Relaxed surfaces of TiRuO4 (Cmmm)

Miller indices refer to the conventional cell with roughly a = 6.5 Å, b = 6.4 Å, c = 3.0 Å. A slab's termination, or an adsorbate's site, needn't be the most stable one. Unless it was free, the lattice is the bulk crystal's, which may come from another functional.

A (100) slab with O added as an adsorbate (25 O, 6 Ru and 6 Ti atoms), relaxed in RPBE with the first 22 atoms held:
37
Lattice="6.1225 0 0 0 6.5576 0 0 0 23.8482" pbc="T T F"
O 0 0 6.128
O 3.061 0 6.128
O 1.531 2.056 7.223
O 4.592 2.056 7.223
O 1.531 4.502 7.223
O 4.592 4.502 7.223
Ru 1.531 0 7.265
Ru 4.592 0 7.265
Ti 0 3.279 7.535
Ti 3.061 3.279 7.535
O 0 0 8.609
O 3.061 0 8.609
O 0 3.279 9.357
O 3.061 3.279 9.357
Ti 0 0 10.674
Ti 3.061 0 10.674
O 1.531 1.266 10.674
O 4.592 1.266 10.674
Ru 1.531 3.279 10.674
Ru 4.592 3.279 10.674
O 1.531 5.291 10.674
O 4.592 5.291 10.674
O 0 3.279 11.787
O 3.061 3.279 11.953
O 0.001 0 12.711
O 3.062 0 12.714
Ti 3.061 3.279 13.818
Ru 1.566 0 14.09
Ru 4.559 0 14.09
O 1.601 2.017 14.095
O 4.524 2.017 14.096
O 1.601 4.541 14.095
O 4.524 4.541 14.096
Ti 6.122 3.279 14.585
O 0.001 0 15.133
O 3.062 0 15.277
O 0.003 3.279 16.208

A (100) slab with O added as an adsorbate (25 O, 6 Ru and 6 Ti atoms, net moment 0.1 μB), relaxed in RPBE with the first 22 atoms held:
37
Lattice="6.1225 0 0 0 6.5576 0 0 0 23.8482" pbc="T T F"
O 0 0 6.128
O 3.061 0 6.128
O 1.531 2.056 7.223
O 4.592 2.056 7.223
O 1.531 4.502 7.223
O 4.592 4.502 7.223
Ru 1.531 0 7.265
Ru 4.592 0 7.265
Ti 0 3.279 7.535
Ti 3.061 3.279 7.535
O 0 0 8.609
O 3.061 0 8.609
O 0 3.279 9.357
O 3.061 3.279 9.357
Ti 0 0 10.674
Ti 3.061 0 10.674
O 1.531 1.266 10.674
O 4.592 1.266 10.674
Ru 1.531 3.279 10.674
Ru 4.592 3.279 10.674
O 1.531 5.291 10.674
O 4.592 5.291 10.674
O 0 3.279 11.979
O 3.061 3.279 11.993
O 0 0 12.717
O 3.058 6.556 12.739
Ti 0 3.279 13.807
Ti 3.063 3.278 13.819
Ru 1.525 0 14.07
Ru 4.603 0 14.068
O 1.521 2.055 14.123
O 4.605 2.056 14.121
O 1.52 4.501 14.125
O 4.607 4.5 14.123
O 3.067 6.556 15.136
O 0.004 0.008 15.389
O 0.006 0.052 16.692

A (100) slab with Cl added as an adsorbate (1 Cl, 24 O, 6 Ru and 6 Ti atoms), relaxed in RPBE with the first 22 atoms held:
37
Lattice="6.1225 0 0 0 6.5576 0 0 0 23.8482" pbc="T T F"
O 0 0 6.128
O 3.061 0 6.128
O 1.531 2.056 7.223
O 4.592 2.056 7.223
O 1.531 4.502 7.223
O 4.592 4.502 7.223
Ru 1.531 0 7.265
Ru 4.592 0 7.265
Ti 0 3.279 7.535
Ti 3.061 3.279 7.535
O 0 0 8.609
O 3.061 0 8.609
O 0 3.279 9.357
O 3.061 3.279 9.357
Ti 0 0 10.674
Ti 3.061 0 10.674
O 1.531 1.266 10.674
O 4.592 1.266 10.674
Ru 1.531 3.279 10.674
Ru 4.592 3.279 10.674
O 1.531 5.291 10.674
O 4.592 5.291 10.674
O 0 3.279 11.882
O 3.061 3.276 11.95
O 0 6.555 12.705
O 3.061 6.552 12.7
Ti 3.061 3.269 13.767
O 1.547 2.038 14.04
O 4.575 2.038 14.04
O 1.544 4.511 14.044
O 4.578 4.511 14.044
Ru 1.541 6.555 14.047
Ru 4.582 6.555 14.047
Ti 0 3.283 14.275
O 0 6.555 15.148
O 3.061 6.551 15.199
Cl 0.001 3.269 16.52

A (100) slab (24 O, 6 Ru and 6 Ti atoms), relaxed in RPBE with the first 22 atoms held:
36
Lattice="6.1225 0 0 0 6.5576 0 0 0 23.8482" pbc="T T F"
O 0 0 6.128
O 3.061 0 6.128
O 1.531 2.056 7.223
O 4.592 2.056 7.223
O 1.531 4.502 7.223
O 4.592 4.502 7.223
Ru 1.531 0 7.265
Ru 4.592 0 7.265
Ti 0 3.279 7.535
Ti 3.061 3.279 7.535
O 0 0 8.609
O 3.061 0 8.609
O 0 3.279 9.357
O 3.061 3.279 9.357
Ti 0 0 10.674
Ti 3.061 0 10.674
O 1.531 1.266 10.674
O 4.592 1.266 10.674
Ru 1.531 3.279 10.674
Ru 4.592 3.279 10.674
O 1.531 5.291 10.674
O 4.592 5.291 10.674
O 0 3.28 11.99
O 3.061 3.279 11.991
O 0 0.001 12.737
O 3.061 0.001 12.736
Ti 0 3.284 13.812
Ti 3.061 3.275 13.812
Ru 1.531 0.001 14.081
Ru 4.591 0.001 14.081
O 1.531 2.057 14.123
O 4.592 2.057 14.123
O 1.53 4.504 14.124
O 4.592 4.504 14.124
O 0 0.006 15.215
O 3.061 0.003 15.219
